Relaxed point defects in CaMoO4 (I41/a)

Each is one defect in a periodic cell, named by the atoms that it adds and removes. Nearby atoms may have rearranged, and its site needn't be the most stable one. Unless it was free, the lattice is the bulk crystal's, which may come from another functional.

One O vacancy (Ca10Mo10O39, charge +2), loosely relaxed in r2SCAN:
59
Lattice="-7.8397 -2.6132 5.6913 -7.8397 -2.6132 -5.6913 2.6132 -7.8397 5.6913" pbc="T T T"
O -6.012 -2.691 -3.255
O -7.118 -5.144 -2.364
Ca -5.264 -6.441 -1.404
Mo -7.842 -3.875 -1.368
O -3.873 -4.74 -0.515
O -6.57 -8.278 -0.399
O -9.125 -4.655 -0.419
O -6.569 -3.131 -0.378
O -14.351 -4.889 -0.301
O -3.796 -7.4 0.408
O -11.835 -5.751 0.425
O -6.573 -5.72 0.44
O -3.917 -2.104 0.431
O -9.113 -7.289 0.462
O -1.356 -0.538 0.463
Ca -10.43 -9.078 1.349
Ca -5.084 -4.038 1.335
Mo -2.543 -6.611 1.407
Mo -13.081 -6.546 1.433
Mo -7.833 -6.502 1.417
Ca -10.451 -3.97 1.376
Mo -2.692 -1.268 1.396
Ca -5.233 -9.169 1.485
O -8.761 -10.478 2.35
O -12.233 -7.767 2.408
O -7.034 -7.757 2.377
O -1.643 -7.804 2.393
O -3.309 -5.324 2.368
O -8.598 -5.223 2.398
O -1.988 -2.53 2.423
O -5.975 -5.212 3.244
O -9.656 -7.814 3.255
O -4.362 -7.807 3.25
O -0.662 -5.269 3.341
O -11.213 -5.235 3.274
O -4.708 -2.666 3.296
O -6.036 -10.444 3.371
Ca -7.85 -9.132 4.229
Mo -10.467 -6.55 4.2
Mo -5.212 -6.535 4.173
Mo 0.165 -6.519 4.24
Mo -10.595 -11.884 4.349
Ca -2.614 -9.169 4.258
Ca -2.625 -3.932 4.292
Ca -7.829 -4.091 4.399
O -9.27 -10.997 5.124
O -1.079 -7.39 5.142
O -6.488 -7.302 5.097
O -9.233 -5.78 5.216
O -3.958 -5.816 5.214
O -9.154 -8.403 6.136
O -6.499 -4.789 6.213
O -6.399 -9.806 6.322
O -3.966 -8.461 6.367
Ca -8.025 -6.409 7.111
Mo -5.337 -8.895 7.363
O -6.103 -7.428 7.818
O -6.41 -10.078 8.897
O -3.923 -8.359 8.966

One Ca vacancy (Ca9Mo10O40, charge -2), relaxed in r2SCAN:
59
Lattice="-7.8397 -2.6132 5.6913 -7.8397 -2.6132 -5.6913 2.6132 -7.8397 5.6913" pbc="T T T"
O -5.942 -2.808 -3.193
O -7.053 -5.274 -2.347
Ca -5.221 -6.597 -1.39
Mo -7.817 -3.979 -1.388
O -6.69 -8.329 -0.535
O -14.209 -4.744 -0.538
O -3.902 -4.674 -0.475
O -9.076 -4.784 -0.402
O -6.573 -3.131 -0.427
O -3.725 -7.253 0.336
O -1.49 -0.595 0.341
O -9.127 -7.342 0.486
O -11.774 -5.73 0.489
O -6.531 -5.745 0.465
O -3.925 -2.094 0.464
Ca -10.441 -9.146 1.414
Mo -13.054 -6.567 1.415
Mo -7.846 -6.507 1.413
Mo -2.58 -6.529 1.422
Ca -10.457 -3.927 1.414
Ca -5.22 -3.931 1.422
Mo -2.639 -1.319 1.423
O -3.418 -5.249 2.347
O -1.802 -2.6 2.348
O -8.629 -10.459 2.373
O -12.28 -7.857 2.37
O -1.819 -7.843 2.372
O -8.621 -5.22 2.371
O -7.038 -2.569 2.381
O -7.124 -7.655 2.497
O -0.858 -5.298 3.237
O -4.36 -2.551 3.238
O -11.241 -10.5 3.262
O -9.701 -7.828 3.311
O -11.2 -5.246 3.311
O -6.007 -5.189 3.342
O -6.046 -10.618 3.371
O -4.404 -7.684 3.372
Mo -10.392 -11.744 4.222
Ca -2.669 -9.152 4.225
Ca -7.776 -9.147 4.225
Mo -0.052 -6.555 4.223
Mo -10.45 -6.536 4.264
Mo -5.242 -6.481 4.305
Ca -7.837 -3.865 4.301
Ca -2.609 -3.924 4.263
O -9.1 -10.98 5.184
O -1.344 -7.32 5.185
O -9.158 -5.787 5.217
O -6.487 -7.328 5.264
O -3.984 -5.675 5.289
O -6.479 -9.948 6.144
O -3.965 -8.351 6.145
O -9.132 -8.366 6.156
O -6.528 -4.715 6.154
Mo -5.222 -9.151 7.109
Ca -7.839 -6.53 7.113
O -6.022 -7.895 8.074
O -7.045 -10.415 8.955

One Mo vacancy (Ca10Mo9O40, charge -6), loosely relaxed in r2SCAN:
59
Lattice="-7.8397 -2.6132 5.6913 -7.8397 -2.6132 -5.6913 2.6132 -7.8397 5.6913" pbc="T T T"
O -5.924 -2.627 -3.343
O -7.177 -4.998 -2.089
Ca -5.37 -6.473 -1.404
Mo -7.981 -3.656 -1.119
O -3.923 -4.626 -0.467
O -6.482 -2.985 -0.415
O -6.622 -8.327 -0.321
O -8.959 -5.046 -0.261
O -3.804 -2.025 0.389
O -9.184 -7.406 0.517
O -3.904 -7.23 0.493
O -11.723 -5.658 0.516
O -1.321 -0.608 0.492
O -6.443 -5.742 0.601
Ca -10.524 -9.144 1.304
Ca -10.381 -3.92 1.301
Ca -5.227 -9.146 1.42
Mo -13.05 -6.516 1.353
Mo -7.856 -6.55 1.353
Mo -2.63 -6.517 1.489
Ca -5.225 -3.849 1.539
Mo -2.597 -1.322 1.487
O -8.629 -10.362 2.241
O -1.823 -7.929 2.241
O -7.141 -7.824 2.349
O -3.487 -5.19 2.326
O -1.741 -2.648 2.324
O -12.349 -7.724 2.452
O -8.558 -5.341 2.451
O -6.55 -2.634 2.865
O -1.126 -5.413 3.103
O -4.101 -2.424 3.101
O -6.042 -10.539 3.163
O -4.409 -7.753 3.164
O -11.389 -10.401 3.253
O -9.745 -7.842 3.31
O -11.159 -5.223 3.309
O -5.889 -5.455 3.602
Mo -10.717 -11.898 3.958
Mo 0.263 -6.391 3.961
Ca -7.898 -9.289 4.247
Ca -2.554 -9.003 4.247
Mo -10.452 -6.532 4.267
Ca -7.697 -3.976 4.285
Ca -2.613 -3.918 4.266
Mo -5.084 -6.796 4.573
O -9.376 -11.095 4.929
O -1.078 -7.195 4.931
O -9.142 -5.826 5.225
O -6.581 -7.468 5.28
O -11.674 -12.574 5.366
O -4.109 -5.405 5.432
O -6.553 -10.435 5.666
O -3.896 -7.854 5.665
O -9.261 -8.428 6.083
O -6.623 -4.708 6.291
Ca -7.84 -6.601 7.232
O -6.517 -7.817 8.56
O -6.907 -10.503 8.947

One Mo vacancy (Ca10Mo9O40, charge -5, atomic moments summing to 0.8 μB), loosely relaxed in r2SCAN:
59
Lattice="-7.8397 -2.6132 5.6913 -7.8397 -2.6132 -5.6913 2.6132 -7.8397 5.6913" pbc="T T T"
O -5.93 -2.622 -3.341
O -7.166 -4.988 -2.077
Ca -5.372 -6.464 -1.404
Mo -7.975 -3.642 -1.135
O -3.921 -4.63 -0.468
O -6.49 -2.948 -0.423
O -6.6 -8.329 -0.33
O -8.979 -5.018 -0.284
O -3.807 -2.032 0.39
O -9.166 -7.396 0.503
O -3.906 -7.235 0.489
O -11.745 -5.669 0.5
O -1.315 -0.601 0.486
O -6.453 -5.734 0.601
Ca -10.518 -9.128 1.344
Ca -10.384 -3.937 1.344
Ca -5.229 -9.143 1.423
Mo -7.85 -6.551 1.366
Mo -13.058 -6.516 1.368
Mo -2.629 -6.523 1.477
Ca -5.209 -3.862 1.487
Mo -2.594 -1.311 1.469
O -8.64 -10.374 2.242
O -1.814 -7.922 2.239
O -3.476 -5.207 2.339
O -1.762 -2.627 2.344
O -7.136 -7.826 2.353
O -12.341 -7.726 2.453
O -8.565 -5.34 2.451
O -6.52 -2.644 2.846
O -1.099 -5.396 3.125
O -4.141 -2.446 3.129
O -6.041 -10.518 3.17
O -4.412 -7.774 3.173
O -11.431 -10.411 3.264
O -9.741 -7.842 3.309
O -11.161 -5.225 3.308
O -5.902 -5.464 3.615
Mo -10.729 -11.882 3.985
Mo 0.28 -6.396 3.973
Ca -7.898 -9.284 4.247
Ca -2.548 -9.004 4.245
Mo -10.452 -6.533 4.266
Ca -7.697 -3.988 4.285
Ca -2.612 -3.924 4.27
Mo -5.092 -6.809 4.558
O -9.38 -11.082 4.915
O -1.064 -7.211 4.913
O -9.145 -5.823 5.226
O -6.573 -7.504 5.274
O -11.701 -12.566 5.357
O -4.09 -5.434 5.409
O -6.563 -10.454 5.685
O -3.885 -7.836 5.684
O -9.259 -8.422 6.081
O -6.617 -4.714 6.292
Ca -7.859 -6.596 7.193
O -6.533 -7.807 8.541
O -6.859 -10.494 8.954

One interstitial O atom (Ca10Mo10O41, charge -2), loosely relaxed in r2SCAN:
61
Lattice="-7.8397 -2.6132 5.6913 -7.8397 -2.6132 -5.6913 2.6132 -7.8397 5.6913" pbc="T T T"
O -5.977 -2.694 -3.308
O -7.074 -5.176 -2.423
Ca -5.236 -6.518 -1.514
Mo -7.858 -3.909 -1.454
O -4.39 -4.533 -0.876
O -6.57 -8.338 -0.508
O -9.106 -4.718 -0.478
O -6.626 -3.126 -0.465
O -3.757 -7.136 0.437
O -6.561 -5.787 0.409
O -11.78 -5.731 0.449
O -3.799 -2.059 0.406
O -9.145 -7.307 0.465
O -2.714 -4.504 0.794
Ca -4.994 -4.087 1.345
Ca -10.448 -9.119 1.436
Ca -5.167 -9.102 1.417
Mo -13.066 -6.559 1.363
Mo -7.849 -6.499 1.387
Ca -10.513 -3.854 1.433
Mo -2.566 -1.242 1.392
Mo -2.512 -6.388 1.469
O -12.315 -7.884 2.245
O -8.646 -10.462 2.348
O -8.61 -5.196 2.292
O -7.12 -7.8 2.358
O -1.884 -7.822 2.427
O -7.025 -2.538 2.426
O -1.817 -2.452 2.434
O -3.505 -5.572 2.805
O -11.24 -10.49 3.25
O -6.05 -5.312 3.24
O -4.457 -2.643 3.248
O -6.02 -10.469 3.259
O -0.822 -5.233 3.289
O -4.505 -7.969 3.374
O -11.119 -5.206 3.395
O -9.781 -7.812 3.547
Mo -10.443 -11.783 4.18
Ca -2.575 -9.199 4.235
Mo -5.155 -6.531 4.199
Mo -0.001 -6.51 4.226
Ca -7.845 -3.943 4.217
Ca -7.799 -9.121 4.279
Ca -2.639 -3.925 4.272
Mo -10.547 -6.519 4.502
O -9.126 -11.06 5.087
O -11.686 -12.479 5.239
O -6.442 -7.271 5.182
O -1.232 -7.289 5.229
O -9.07 -5.627 5.177
O -4.011 -5.74 5.316
O -6.377 -9.978 6.092
O 1.318 -8.265 6.147
O -6.533 -4.643 6.093
O -3.87 -8.367 6.163
O -8.746 -8.736 6.34
Ca -7.978 -6.564 6.999
Mo -5.17 -9.152 7.088
O -6.028 -7.899 8.013
O -7.05 -10.386 8.959

One interstitial Ca atom (Ca11Mo10O40, charge +2), loosely relaxed in r2SCAN:
61
Lattice="-7.8397 -2.6132 5.6913 -7.8397 -2.6132 -5.6913 2.6132 -7.8397 5.6913" pbc="T T T"
O -6.061 -2.651 -3.279
O -6.989 -5.191 -2.372
Mo -7.866 -3.917 -1.495
Ca -5.191 -6.535 -1.402
O -3.832 -4.583 -0.617
O -6.602 -8.298 -0.479
O -14.308 -4.774 -0.482
O -9.097 -4.69 -0.491
O -6.65 -3.132 -0.472
O -9.086 -7.376 0.424
O -3.918 -7.443 0.423
O -11.824 -5.695 0.422
O -6.599 -5.765 0.488
O -3.718 -1.992 0.596
Ca -2.618 -3.923 1.183
Ca -10.503 -9.195 1.371
Ca -5.227 -9.149 1.408
Mo -7.848 -6.601 1.432
Mo -13.059 -6.472 1.432
Ca -10.403 -3.878 1.37
Mo -2.691 -6.806 1.507
Ca -5.578 -3.942 1.475
Mo -2.527 -1.039 1.519
O -8.645 -10.287 2.421
O -1.809 -8.011 2.417
O -7.006 -7.808 2.412
O -12.201 -7.705 2.408
O -3.521 -5.468 2.418
O -8.701 -5.365 2.407
O -7.137 -2.627 2.417
O -1.702 -2.388 2.422
O -9.626 -7.872 3.125
O -11.279 -5.197 3.124
O -6.086 -10.484 3.241
O -0.844 -5.227 3.249
O -4.382 -2.616 3.25
O -11.225 -10.584 3.28
O -4.374 -7.822 3.25
O -6.074 -5.268 3.317
Mo -10.456 -6.537 3.926
Mo -5.202 -6.544 4.199
Mo -10.427 -11.823 4.256
Ca -2.598 -9.194 4.309
Ca -7.857 -9.1 4.31
Mo -0.027 -6.474 4.254
Ca -7.878 -3.925 4.289
Ca -2.614 -3.924 4.418
O -9.244 -5.874 5.075
O -9.205 -10.969 5.231
O -6.422 -7.324 5.221
O -1.255 -7.325 5.222
O -3.973 -5.768 5.203
O 1.304 -8.244 6.117
O -6.523 -9.857 6.169
O -3.931 -8.441 6.172
O -6.469 -4.694 6.182
O -9.343 -8.458 6.279
Mo -5.228 -9.149 7.14
Ca -7.496 -6.518 7.167
O -5.931 -7.832 8.109
O -7.067 -10.328 8.97

One interstitial Ca atom (Ca11Mo10O40, charge +1, atomic moments summing to 0.9 μB), loosely relaxed in r2SCAN:
61
Lattice="-7.8397 -2.6132 5.6913 -7.8397 -2.6132 -5.6913 2.6132 -7.8397 5.6913" pbc="T T T"
O -6.08 -2.646 -3.285
O -6.992 -5.186 -2.377
Mo -7.877 -3.924 -1.494
Ca -5.162 -6.484 -1.4
O -3.943 -4.588 -0.613
O -6.593 -8.3 -0.476
O -14.316 -4.771 -0.478
O -9.105 -4.699 -0.49
O -6.677 -3.117 -0.473
O -9.094 -7.381 0.417
O -3.905 -7.437 0.447
O -11.814 -5.692 0.416
O -6.627 -5.769 0.485
O -3.743 -1.965 0.619
Ca -2.615 -3.922 1.028
Ca -10.487 -9.179 1.395
Ca -5.228 -9.149 1.404
Mo -7.863 -6.613 1.437
Mo -13.045 -6.46 1.437
Ca -5.535 -3.954 1.439
Ca -10.422 -3.895 1.397
Mo -2.702 -6.778 1.549
Mo -2.523 -1.067 1.555
O -8.649 -10.317 2.443
O -1.806 -7.978 2.442
O -6.988 -7.812 2.407
O -12.186 -7.701 2.389
O -8.72 -5.37 2.39
O -3.514 -5.401 2.428
O -7.124 -2.624 2.41
O -1.711 -2.447 2.43
O -6.108 -10.506 3.228
O -9.588 -7.948 3.178
O -4.348 -7.795 3.232
O -0.828 -5.228 3.244
O -11.321 -5.124 3.177
O -4.397 -2.613 3.247
O -11.241 -10.575 3.29
O -6.074 -5.273 3.315
Mo -10.455 -6.536 3.884
Mo -5.192 -6.537 4.199
Mo -10.439 -11.823 4.254
Ca -2.574 -9.215 4.324
Ca -7.879 -9.083 4.325
Mo -0.016 -6.473 4.252
Ca -7.905 -3.973 4.292
Ca -2.614 -3.925 4.369
O -9.13 -5.868 5.079
O -9.203 -10.985 5.22
O -6.392 -7.342 5.219
O -1.257 -7.309 5.212
O -3.964 -5.761 5.203
O 1.289 -8.248 6.138
O -6.524 -9.873 6.173
O -3.929 -8.427 6.175
O -6.441 -4.69 6.176
O -9.322 -8.49 6.306
Mo -5.227 -9.15 7.138
Ca -7.534 -6.507 7.129
O -5.942 -7.837 8.102
O -7.051 -10.335 8.98

One interstitial Mo atom (Ca10Mo11O40, charge +6), loosely relaxed in r2SCAN:
61
Lattice="-7.8397 -2.6132 5.6913 -7.8397 -2.6132 -5.6913 2.6132 -7.8397 5.6913" pbc="T T T"
O -6.144 -2.637 -3.295
O -8.955 -3.028 -2.614
O -7.066 -5.324 -2.343
Mo -7.916 -4.036 -1.5
Ca -5.253 -6.615 -1.412
O -3.749 -4.477 -0.642
O -6.73 -3.131 -0.552
O -6.583 -8.414 -0.497
O -9.114 -4.803 -0.468
O -11.893 -5.525 0.342
O -9.016 -7.545 0.362
O -3.933 -7.312 0.504
O -6.704 -5.799 0.525
O -1.302 -0.583 0.523
O -3.758 -2.343 0.721
Mo -2.603 -3.922 0.822
Ca -10.566 -9.243 1.323
Ca -10.335 -3.827 1.34
Ca -5.234 -9.157 1.389
Mo -7.894 -6.708 1.444
Mo -13.012 -6.365 1.431
Ca -5.643 -3.937 1.393
Mo -2.605 -6.854 1.518
Mo -2.624 -1.001 1.559
O -3.458 -5.036 2.024
O -1.749 -2.848 2.039
O -8.618 -10.167 2.381
O -1.812 -8.073 2.422
O -6.933 -7.827 2.412
O -7.154 -2.61 2.368
O -12.037 -7.546 2.484
O -8.872 -5.527 2.498
O -9.566 -7.909 2.977
O -11.358 -5.162 2.967
O -4.138 -7.466 3.055
O -5.997 -5.151 3.331
O -11.144 -10.446 3.406
O -1.074 -5.645 3.379
O -4.048 -2.13 3.378
Mo -10.462 -6.535 3.582
Mo -5.147 -6.441 4.175
Ca -2.63 -9.262 4.318
Ca -7.828 -9.027 4.333
Ca -7.81 -3.868 4.272
Mo -10.362 -11.628 4.423
Mo -0.062 -6.679 4.411
Ca -2.598 -3.931 4.351
O -9.322 -5.981 5.05
O -6.33 -7.33 5.142
O -11.688 -12.53 5.162
O -3.932 -5.674 5.188
O -1.084 -7.738 5.54
O -9.371 -10.555 5.579
O -6.537 -9.861 6.098
O -3.902 -8.444 6.097
O -6.353 -4.683 6.217
O -9.297 -8.125 6.387
Mo -5.214 -9.161 7.05
Ca -7.408 -6.56 7.113
O -5.869 -7.869 8.069
O -7.104 -10.468 9.079

One interstitial Mo atom (Ca10Mo11O40, charge +5, atomic moments summing to 0.9 μB), loosely relaxed in r2SCAN:
61
Lattice="-7.8397 -2.6132 5.6913 -7.8397 -2.6132 -5.6913 2.6132 -7.8397 5.6913" pbc="T T T"
O -6.12 -2.648 -3.29
O -7.067 -5.29 -2.366
Mo -7.906 -4.005 -1.506
Ca -5.248 -6.57 -1.425
O -3.842 -4.536 -0.612
O -6.567 -8.39 -0.471
O -9.12 -4.775 -0.495
O -6.72 -3.114 -0.545
O -9.042 -7.511 0.382
O -11.864 -5.561 0.371
O -3.941 -7.35 0.488
O -6.667 -5.782 0.474
O -1.304 -0.551 0.499
O -3.737 -2.317 0.654
Mo -2.598 -3.928 0.827
Ca -10.559 -9.208 1.339
Ca -5.238 -9.163 1.419
Mo -7.869 -6.673 1.413
Mo -13.036 -6.401 1.406
Ca -10.342 -3.862 1.355
Ca -5.589 -3.934 1.388
Mo -2.625 -6.842 1.49
Mo -2.61 -1.022 1.528
O -3.409 -5.091 2.094
O -1.798 -2.801 2.104
O -8.637 -10.224 2.383
O -1.799 -8.023 2.422
O -6.95 -7.811 2.413
O -12.102 -7.573 2.44
O -8.801 -5.496 2.441
O -7.126 -2.601 2.373
O -6.307 -10.805 3.076
O -9.607 -7.917 3.086
O -4.171 -7.528 3.064
O -11.308 -5.153 3.086
O -5.986 -5.175 3.314
O -11.184 -10.463 3.389
O -0.966 -5.555 3.363
O -4.161 -2.218 3.364
Mo -10.463 -6.54 3.746
Mo -5.156 -6.468 4.174
Ca -2.616 -9.242 4.317
Ca -7.835 -9.048 4.322
Ca -7.813 -3.91 4.254
Ca -2.6 -3.931 4.328
Mo -10.403 -11.655 4.406
Mo -0.026 -6.645 4.393
O -6.341 -7.345 5.148
O -9.225 -5.939 5.071
O -11.706 -12.553 5.19
O -3.93 -5.7 5.174
O -9.37 -10.608 5.543
O -1.094 -7.675 5.499
O -6.532 -9.877 6.11
O -3.908 -8.43 6.11
O -6.393 -4.693 6.17
O -9.319 -8.149 6.325
Mo -5.215 -9.16 7.063
Ca -7.454 -6.557 7.106
O -5.895 -7.875 8.073
O -7.073 -10.449 9.065

O in place of one Ca atom (Ca9Mo10O41, charge +2), loosely relaxed in r2SCAN:
60
Lattice="-7.8397 -2.6132 5.6913 -7.8397 -2.6132 -5.6913 2.6132 -7.8397 5.6913" pbc="T T T"
O -5.952 -2.72 -3.23
O -7.007 -5.201 -2.427
Ca -5.201 -6.618 -1.432
Mo -7.79 -3.994 -1.384
O -6.71 -8.297 -0.524
O -3.772 -4.735 -0.476
O -6.508 -3.181 -0.482
O -14.16 -4.865 -0.444
O -8.91 -4.956 -0.271
O -3.769 -7.353 0.33
O -9.156 -7.387 0.419
O -11.71 -5.786 0.539
O -6.487 -5.767 0.479
O -3.856 -2.1 0.482
O -1.437 -0.554 0.474
Mo -7.983 -6.341 1.202
Mo -2.612 -6.579 1.378
Ca -10.498 -3.866 1.444
Ca -5.176 -3.878 1.403
Ca -10.435 -9.219 1.451
Mo -13.01 -6.498 1.471
Mo -2.62 -1.315 1.485
O -5.63 -7.954 2.132
O -8.647 -5.202 2.328
O -8.652 -10.481 2.44
O -1.927 -7.861 2.403
O -12.245 -7.791 2.39
O -6.974 -7.685 2.426
O -3.534 -5.383 2.372
O -1.803 -2.613 2.431
O -7.033 -2.545 2.413
O -4.824 -7.493 3.076
O -9.526 -7.754 3.214
O -0.933 -5.303 3.236
O -11.274 -10.544 3.292
O -11.189 -5.281 3.313
O -6.166 -5.102 3.334
O -4.369 -2.576 3.267
O -6.074 -10.644 3.424
Mo -10.365 -6.549 4.248
Mo -0.089 -6.519 4.248
Ca -2.623 -3.942 4.222
Mo -10.432 -11.794 4.257
Ca -7.863 -9.247 4.299
Ca -2.555 -9.185 4.318
Ca -7.974 -3.7 4.32
Mo -5.611 -6.04 4.698
O -3.93 -5.833 5.134
O -9.148 -11.04 5.237
O -6.54 -7.442 5.19
O -1.321 -7.325 5.243
O -9.09 -5.757 5.189
O -6.381 -4.899 6.045
O -6.445 -10.03 6.134
O -9.154 -8.405 6.146
O -3.985 -8.394 6.106
Mo -5.233 -9.162 7.102
Ca -7.932 -6.587 7.165
O -6.048 -7.872 8.021
O -7.107 -10.378 8.958

O in place of one Ca atom (Ca9Mo10O41, charge -2), loosely relaxed in r2SCAN:
60
Lattice="-7.8397 -2.6132 5.6913 -7.8397 -2.6132 -5.6913 2.6132 -7.8397 5.6913" pbc="T T T"
O -5.953 -2.798 -3.215
O -6.996 -5.283 -2.39
O -8.696 -2.999 -2.201
Ca -5.17 -6.594 -1.4
Mo -7.698 -4.07 -1.304
O -6.709 -8.245 -0.543
O -3.846 -4.694 -0.484
O -6.502 -3.041 -0.471
O -8.994 -4.926 -0.283
O -6.556 -5.519 0.263
O -9.241 -7.344 0.434
O -3.757 -7.254 0.402
O -3.903 -2.1 0.444
O -1.465 -0.581 0.403
O -11.791 -5.703 0.493
Mo -7.988 -6.262 1.135
Ca -10.417 -9.149 1.439
Mo -13.043 -6.572 1.422
Ca -10.492 -3.895 1.447
Ca -5.185 -3.909 1.409
Mo -2.628 -1.349 1.441
Mo -2.592 -6.525 1.461
O -7.103 -7.464 2.09
O -1.82 -2.67 2.333
O -8.679 -10.564 2.434
O -6.589 -8.663 2.441
O -12.228 -7.824 2.406
O -1.8 -7.836 2.395
O -3.414 -5.212 2.353
O -8.642 -5.143 2.354
O -7.007 -2.548 2.385
O -0.87 -5.309 3.226
O -11.242 -10.489 3.286
O -9.601 -7.828 3.312
O -11.185 -5.262 3.303
O -4.389 -2.593 3.259
O -4.306 -7.585 3.402
O -5.998 -5.198 3.351
Mo -10.399 -11.76 4.222
Ca -2.63 -9.13 4.224
Mo -10.409 -6.549 4.244
Mo -0.05 -6.53 4.241
Ca -7.799 -9.237 4.299
Mo -5.223 -6.454 4.345
Ca -7.832 -3.858 4.323
Ca -2.65 -3.933 4.251
O -11.623 -12.559 5.159
O -9.119 -11.011 5.212
O -6.503 -7.358 5.215
O -1.319 -7.314 5.218
O -9.138 -5.774 5.204
O -4.004 -5.633 5.362
O -3.971 -8.324 6.145
O -6.461 -9.992 6.172
O -9.15 -8.385 6.166
O -6.511 -4.734 6.158
Mo -5.21 -9.147 7.11
Ca -7.84 -6.548 7.093
O -6.02 -7.893 8.065
O -7.025 -10.397 9

O in place of one Ca atom (Ca9Mo10O41, charge -4), loosely relaxed in r2SCAN:
60
Lattice="-7.8397 -2.6132 5.6913 -7.8397 -2.6132 -5.6913 2.6132 -7.8397 5.6913" pbc="T T T"
O -5.925 -2.905 -3.15
O -7.045 -5.352 -2.311
Ca -5.224 -6.664 -1.329
Mo -7.785 -4.041 -1.34
O -6.796 -8.295 -0.601
O -14.107 -4.767 -0.601
O -3.905 -4.675 -0.48
O -6.569 -3.106 -0.404
O -9.053 -4.862 -0.348
O -3.628 -7.233 0.301
O -1.596 -0.608 0.307
O -9.159 -7.367 0.528
O -11.747 -5.697 0.527
O -6.518 -5.707 0.475
O -3.979 -2.102 0.46
Ca -10.451 -9.141 1.415
O -5.209 -9.127 1.434
Mo -13.031 -6.599 1.41
Mo -7.874 -6.463 1.407
Mo -2.547 -6.497 1.432
Ca -10.456 -3.921 1.416
Ca -5.224 -3.92 1.425
Mo -2.681 -1.342 1.434
O -3.448 -5.212 2.312
O -1.779 -2.627 2.314
O -8.661 -10.441 2.367
O -12.267 -7.898 2.38
O -1.787 -7.852 2.366
O -8.634 -5.163 2.38
O -7.018 -2.552 2.379
O -7.137 -7.544 2.538
O -11.261 -10.486 3.248
O -0.941 -5.315 3.191
O -4.283 -2.521 3.19
O -9.694 -7.825 3.32
O -11.205 -5.239 3.321
O -6.077 -10.72 3.443
O -4.374 -7.57 3.445
O -6.021 -5.093 3.383
Mo -10.328 -11.705 4.182
Ca -7.703 -9.144 4.168
Ca -2.747 -9.144 4.166
Mo -0.122 -6.584 4.183
Mo -10.452 -6.533 4.266
Ca -2.613 -3.919 4.268
Mo -5.28 -6.408 4.351
Ca -7.838 -3.787 4.363
O -9.017 -10.963 5.153
O -1.433 -7.328 5.153
O -9.159 -5.777 5.212
O -6.498 -7.344 5.286
O -4.011 -5.588 5.344
O -6.474 -9.966 6.153
O -9.087 -8.349 6.151
O -3.977 -8.325 6.153
O -6.549 -4.741 6.171
Mo -5.225 -9.145 7.11
Ca -7.843 -6.532 7.117
O -6.044 -7.898 8.07
O -7.027 -10.417 8.942

O in place of one Ca atom (Ca9Mo10O41, charge +1, atomic moments summing to 0.9 μB), loosely relaxed in r2SCAN:
60
Lattice="-7.8397 -2.6132 5.6913 -7.8397 -2.6132 -5.6913 2.6132 -7.8397 5.6913" pbc="T T T"
O -5.941 -2.726 -3.235
O -6.994 -5.209 -2.415
Ca -5.195 -6.626 -1.422
Mo -7.784 -3.997 -1.382
O -6.701 -8.299 -0.511
O -3.787 -4.725 -0.504
O -6.499 -3.185 -0.478
O -14.153 -4.871 -0.428
O -8.908 -4.951 -0.277
O -3.749 -7.333 0.324
O -9.167 -7.377 0.423
O -11.7 -5.786 0.532
O -6.49 -5.78 0.501
O -3.853 -2.106 0.477
O -1.428 -0.548 0.46
Mo -7.984 -6.358 1.228
Mo -2.622 -6.55 1.392
Ca -5.171 -3.878 1.408
Ca -10.512 -3.842 1.45
Ca -10.429 -9.233 1.452
Mo -13.009 -6.498 1.45
Mo -2.612 -1.309 1.477
O -5.676 -8.003 2.15
O -3.499 -5.306 2.322
O -8.658 -5.194 2.324
O -8.641 -10.481 2.427
O -12.249 -7.796 2.362
O -1.946 -7.84 2.427
O -7.041 -7.72 2.442
O -7.044 -2.555 2.404
O -1.789 -2.594 2.42
O -4.872 -7.545 3.096
O -9.543 -7.745 3.209
O -11.263 -10.545 3.303
O -11.191 -5.268 3.31
O -0.902 -5.287 3.263
O -6.178 -5.122 3.333
O -4.387 -2.581 3.274
O -6.054 -10.639 3.425
Mo -10.368 -6.537 4.243
Ca -2.625 -3.943 4.185
Mo -10.421 -11.794 4.267
Ca -7.863 -9.25 4.292
Ca -2.552 -9.178 4.316
Mo -0.086 -6.518 4.261
Ca -7.968 -3.691 4.315
Mo -5.621 -6.055 4.693
O -3.935 -5.843 5.113
O -9.115 -11.051 5.221
O -6.556 -7.445 5.209
O -9.087 -5.751 5.188
O -1.323 -7.326 5.25
O -6.387 -4.904 6.038
O -6.451 -10.025 6.137
O -3.977 -8.4 6.105
O -9.136 -8.403 6.152
Mo -5.231 -9.163 7.099
Ca -7.932 -6.591 7.174
O -6.031 -7.866 8.017
O -7.105 -10.374 8.966
